Relaxed point defects in GaAl2O5 (Pnnm)

Each is one defect in a periodic cell, named by the atoms that it adds and removes. Nearby atoms may have rearranged, and its site needn't be the most stable one. Unless it was free, the lattice is the bulk crystal's, which may come from another functional.

Mn in place of one Ga atom (Al16Ga7MnO40, charge +1, atomic moments summing to 2.9 μB), loosely relaxed in r2SCAN:
64
Lattice="7.8383 0 5.8747 -7.8383 0 5.8747 0 -8.3445 5.8747" pbc="T T T"
Al 0.018 -0.037 1.468
Al -2.302 -1.674 2.943
O 0.936 -0.79 2.917
O -1.333 -1.333 4.343
O 2.497 -2.888 4.447
O -0.553 -7.18 5.84
Mn 1.336 -6.097 5.841
Al -1.63 -5.743 5.871
O 2.78 -5.078 5.869
O -0.057 -4.769 5.874
O -2.958 -3.416 5.864
Al 1.628 -2.459 5.891
Ga -1.598 -2.248 5.883
O 0.816 -0.922 5.888
O 0.025 -3.329 6.06
O 1.487 -7.068 7.325
O -2.538 -5.509 7.316
Al -3.923 -4.167 7.335
O -5.24 -2.779 7.289
O 2.608 -2.812 7.282
O 6.369 -1.269 7.336
Al 3.919 -4.185 7.388
O -1.451 -1.24 7.386
O -3.93 -7.681 8.503
O 3.912 -7.66 8.677
O -0.855 -7.518 8.779
Al 2.363 -6.685 8.804
Ga -2.357 -6.538 8.794
Ga 5.502 -6.529 8.81
O -4.747 -5.12 8.773
O 3.112 -5.122 8.804
O -3.114 -3.225 8.829
O 4.736 -3.22 8.825
Ga -5.456 -1.854 8.826
Ga 2.395 -1.853 8.812
Al -2.309 -1.68 8.833
O 0.941 -0.796 8.786
O 3.973 -0.705 9.023
O -3.871 -0.726 9.051
O 1.426 -7.02 10.222
Al -3.964 -4.216 10.229
Al 0.031 -8.327 10.278
O -6.237 -7.148 10.284
O -2.676 -5.627 10.328
O 5.265 -5.552 10.315
Al 3.909 -4.181 10.281
O 2.52 -2.849 10.317
O -1.367 -1.346 10.26
Al 0.046 -0.058 10.262
O -0.093 -4.884 11.586
O -0.783 -7.355 11.72
Ga 1.524 -6.001 11.726
Al -1.667 -5.851 11.728
O -3.039 -3.485 11.726
O 2.977 -4.942 11.751
Al 1.61 -2.518 11.759
Ga -1.608 -2.366 11.751
O 0.764 -0.984 11.76
O 0.014 -3.454 11.892
Al 0.005 -8.305 13.208
O -2.57 -5.537 13.181
O 1.339 -6.952 13.262
Al 2.364 -6.694 14.633
O -0.841 -7.512 14.734

Mn in place of one Ga atom (Al16Ga7MnO40, charge -3, atomic moments summing to 1 μB), loosely relaxed in r2SCAN:
64
Lattice="7.8383 0 5.8747 -7.8383 0 5.8747 0 -8.3445 5.8747" pbc="T T T"
O 0.855 -0.895 2.955
O -1.723 -0.902 4.288
O 2.36 -3.064 4.474
O 0.733 -4.92 5.423
O -0.375 -7.107 5.845
Mn 1.647 -6.33 5.77
Al -1.066 -5.144 5.77
O -0.655 -3.313 5.846
O -3.351 -3.058 5.826
Al 1.112 -2.93 5.79
Ga -1.879 -1.983 5.763
O 0.647 -1.109 5.809
O -2.125 -5.08 7.221
O 2.176 -3.17 7.235
Al -3.854 -4.185 7.323
Al 3.849 -4.179 7.327
Al 0.027 -0.08 7.34
Al 0.052 -8.299 7.363
O 1.713 -7.178 7.384
O -5.419 -2.954 7.371
O -1.666 -1.071 7.366
O 6.304 -1.132 7.406
O -3.213 -7.591 8.209
Ga -2.069 -6.255 8.628
O 4.461 -2.969 8.712
Al 4.998 -1.06 8.733
O -0.547 -7.257 8.778
O -4.485 -5.357 8.76
Ga 2.138 -2.119 8.763
O 0.606 -1.092 8.785
Al 2.436 -6.711 8.893
Ga 5.621 -6.36 8.914
O 3.268 -5.188 8.854
O -3.228 -3.148 8.85
Ga -5.53 -1.968 8.911
Al -2.355 -1.629 8.863
O 4.007 -7.601 9.008
O -3.928 -0.732 9.033
O 3.247 -0.739 9.156
O -6.125 -7.266 10.148
Al 0.009 -8.325 10.269
O 1.538 -7.085 10.325
O -2.315 -5.411 10.279
O 5.555 -5.194 10.312
Al -3.951 -4.319 10.261
Al 3.9 -4.073 10.271
O 2.192 -3.162 10.301
O -1.488 -1.253 10.338
Al 0.068 -0.019 10.251
O -4.636 -5.341 11.729
O -3.14 -3.345 11.746
O -0.63 -7.305 11.802
Al -1.532 -5.814 11.774
O 3.18 -5.115 11.779
Al 1.536 -2.567 11.793
O 0.75 -1.003 11.776
Ga 1.702 -6.148 11.893
O 0.044 -4.909 11.908
Ga -1.697 -2.257 11.873
O -0.06 -3.432 11.976
O -2.439 -5.443 13.216
O 1.645 -7.312 13.29
Al 2.911 -7.24 14.598
O -0.763 -7.421 14.732

Mn in place of one Ga atom (Al16Ga7MnO40, charge -4), loosely relaxed in r2SCAN:
64
Lattice="7.8383 0 5.8747 -7.8383 0 5.8747 0 -8.3445 5.8747" pbc="T T T"
Al -0.29 -0.14 1.467
O 0.477 -1.08 2.909
Al -2.909 -1.074 3.019
O -1.739 -0.955 4.387
O 2.144 -3.179 4.453
O -0.681 -7.201 5.887
Al -1.135 -5.276 5.884
O 0.813 -5.269 5.888
O -0.515 -3.436 5.883
O 4.348 -3.224 5.882
O -3.335 -3.06 5.881
Al 1.151 -2.768 5.888
Ga -1.801 -2.053 5.88
Ga 5.815 -2.106 5.865
O 0.59 -1.062 5.881
O 1.965 -7.259 7.27
O -2.131 -5.059 7.334
Al -3.925 -4.131 7.315
O -5.691 -3.2 7.291
O 2.148 -3.162 7.324
O 5.941 -1.071 7.38
O -1.733 -0.961 7.377
Al 3.962 -4.084 7.497
O -4.686 -0.746 8.638
O -3.133 -7.526 8.655
Al -4.863 -7.212 8.738
O -0.474 -7.226 8.735
Al -2.908 -1.06 8.744
Ga -1.973 -6.152 8.795
Ga 5.881 -6.134 8.83
O -4.488 -5.312 8.831
O 3.358 -5.301 8.81
O -3.386 -2.963 8.79
Ga -5.857 -2.134 8.765
O 4.711 -7.502 8.905
Al 2.977 -7.194 8.912
O 4.446 -2.959 8.86
Ga 1.977 -2.137 8.905
O 0.472 -1.083 8.869
O 3.153 -0.755 9.078
Al -3.881 -4.098 10.148
O 1.791 -7.348 10.238
Al 0.003 -8.295 10.264
O -2.219 -5.167 10.336
O 5.706 -5.067 10.309
Al 3.909 -4.139 10.328
O -1.917 -1.015 10.262
Al -0.287 -0.129 10.306
O -5.885 -7.262 10.381
O 2.122 -3.25 10.35
O -0.756 -3.364 11.631
O -0.581 -7.166 11.749
Mn -5.833 -6.357 11.762
Ga 1.929 -6.33 11.78
O -4.448 -5.499 11.759
Al -1.068 -5.265 11.756
O 3.426 -5.265 11.762
Al 1.019 -3.162 11.763
O 0.46 -1.106 11.765
O 0.703 -5.02 11.892
O -2.192 -5.11 13.184
Al 0.009 -8.301 13.253
O 1.802 -7.4 13.287
O -0.466 -7.219 14.777
